Relaxed surfaces of ZnHg3S4 (I-42m)

Miller indices refer to the conventional cell with roughly a = 5.8 Å, c = 11.5 Å. A slab's termination, or an adsorbate's site, needn't be the most stable one. Unless it was free, the lattice is the bulk crystal's, which may come from another functional.

A (001) slab (9 Hg, 12 S and 3 Zn atoms), relaxed in r2SCAN:
24
Lattice="5.7919 0 0 0 5.7919 0 0 0 31.458" pbc="T T F"
Hg 0 2.896 8.26
S 4.05 1.374 8.513
S 1.742 4.418 8.513
Hg 0 0 9.929
Zn 2.896 2.896 9.927
S 1.528 1.566 11.312
S 4.264 4.226 11.312
Hg 2.896 0 12.8
Hg 0 2.896 12.885
S 4.43 1.337 14.374
S 1.362 4.455 14.374
Zn 0 0 15.729
Hg 2.896 2.896 15.729
S 1.362 1.337 17.084
S 4.43 4.455 17.084
Hg 0 2.896 18.573
Hg 2.896 0 18.658
S 4.264 1.566 20.146
S 1.528 4.226 20.146
Hg 0 0 21.529
Zn 2.896 2.896 21.531
S 1.742 1.374 22.945
S 4.05 4.418 22.945
Hg 0 2.896 23.198

A (001) slab (9 Hg, 12 S and 3 Zn atoms), relaxed in r2SCAN with the first 12 atoms held:
24
Lattice="5.7919 0 0 0 5.7919 0 0 0 30.1031" pbc="T T F"
S 4.442 1.349 11.488
S 1.349 4.442 11.488
Zn 0 0 12.843
Hg 2.896 2.896 12.843
S 1.349 1.349 14.198
S 4.442 4.442 14.198
Hg 2.896 0 15.729
Hg 0 2.896 15.729
S 4.245 1.546 17.26
S 1.546 4.245 17.26
Hg 0 0 18.615
Zn 2.896 2.896 18.615
Hg 0 0 5.266
Zn 2.896 2.896 8.233
S 1.391 1.391 8.355
S 4.401 4.401 8.355
Hg 2.896 0 9.944
Hg 0 2.896 9.944
S 1.571 1.571 19.959
S 4.221 4.221 19.959
Hg 2.896 0 21.513
Hg 0 2.896 21.513
S 5.055 0.737 22.885
S 0.737 5.055 22.885

A (110) slab (9 Hg, 12 S and 3 Zn atoms), relaxed in r2SCAN with the first 8 atoms held:
24
Lattice="7.0779 0 0 -2.3384 6.6805 0 0 0 24.5181" pbc="T T F"
Hg 0 0 11.165
S 0.16 2.568 11.165
Zn 2.37 3.34 11.165
S 2.369 5.681 11.165
S 3.475 2.556 13.074
Hg 3.539 0 13.213
Hg -1.169 3.34 13.213
S -1.233 5.897 13.353
S -0.045 2.317 6.915
S 2.538 5.958 6.915
Hg 1.973 3.622 7.45
Zn 6.854 0.159 7.607
Hg 3.638 0.022 9.011
Hg 5.92 3.239 9.011
S -1.144 5.833 9.038
S 3.48 2.553 9.27
S 0.044 2.329 15.243
S 2.556 5.869 15.243
Zn -2.31 6.66 15.327
Hg 2.451 3.282 15.361
Hg 3.249 0.213 16.817
Hg 5.612 3.544 16.817
S -1.319 5.957 17.299
S 3.466 2.563 17.567

A (102) slab (15 Hg, 20 S and 5 Zn atoms), relaxed in r2SCAN:
40
Lattice="5.7919 0 0 0 16.3548 0 0 0 22.5815" pbc="T T F"
S 1.497 4.098 6.928
S 1.601 12.102 7.05
S 1.517 8.398 7.063
S 1.277 0 7.2
Hg 2.539 6.227 7.604
Hg 2.624 2.021 7.7
Hg 2.547 14.301 7.656
Zn 2.649 10.228 7.756
Hg 0.124 4.127 9.059
Hg 0.114 12.289 9.086
Hg 0.139 8.169 9.197
S 4.365 10.232 9.216
S 4.522 14.433 9.242
Zn 0.093 16.344 9.199
S 4.57 1.937 9.262
S 4.359 6.138 9.372
Hg 2.908 2.045 11.241
S 1.607 4.24 11.243
S 1.392 16.347 11.179
Zn 3.014 6.126 11.291
S 1.607 8.012 11.339
Hg 2.908 10.208 11.341
Hg 2.966 14.304 11.291
S 1.392 12.261 11.403
S 4.359 6.115 13.209
S 4.57 10.316 13.32
S 4.522 14.174 13.34
S 4.365 2.02 13.366
Hg 0.139 4.083 13.384
Zn 0.093 12.264 13.383
Hg 0.124 8.125 13.523
Hg 0.114 16.319 13.495
Zn 2.649 2.025 14.826
Hg 2.624 10.231 14.882
Hg 2.547 14.306 14.925
Hg 2.539 6.025 14.978
S 1.277 12.253 15.381
S 1.601 0.15 15.532
S 1.517 3.854 15.519
S 1.497 8.155 15.654

A (101) slab (18 Hg, 24 S and 6 Zn atoms), relaxed in r2SCAN:
48
Lattice="5.7919 0 0 0 12.9167 0 0 0 29.671" pbc="T T F"
S 1.002 9.628 7.55
S 4.1 3.036 7.739
Hg 0.046 4.532 8.111
Hg 2.802 8.84 8.731
S 4.301 12.023 8.832
Hg 5.534 1.171 8.969
S 1.804 5.781 9.012
Zn 0.046 10.376 9.459
Zn 2.949 3.814 9.641
S 1.599 2.017 10.346
S 4.523 8.519 10.351
Hg 2.994 12.699 10.841
Hg 0.154 6.395 10.899
S 4.324 4.448 11.45
S 1.313 10.889 11.429
Hg 2.923 9.066 12.313
Hg 0.027 2.538 12.371
S 4.212 0.645 12.977
S 1.361 7.128 13.029
Hg 2.939 5.17 13.469
Hg 0.002 11.617 13.481
S 1.596 3.116 14.273
S 4.458 9.56 14.286
Zn 2.901 1.255 14.82
Zn 0.005 7.732 14.851
S 4.491 5.87 15.398
S 1.562 12.344 15.385
Hg 0.044 3.816 16.202
Hg 2.898 10.286 16.19
S 4.257 1.858 16.641
S 1.316 8.342 16.693
Hg 2.923 6.448 17.3
Hg 0.027 12.837 17.358
S 1.428 4.538 18.221
S 4.209 11.015 18.242
Hg 3.05 2.592 18.772
Hg 0.098 9.205 18.83
S 1.627 0.467 19.32
S 4.495 6.969 19.325
Zn 0.053 5.172 20.03
Zn 2.942 11.528 20.212
S 4.7 3.205 20.659
Hg 2.638 7.815 20.702
S 1.405 9.88 20.839
Hg 5.698 0.146 20.94
Hg 2.942 4.455 21.56
S 1.204 5.951 21.932
S 3.898 12.275 22.121
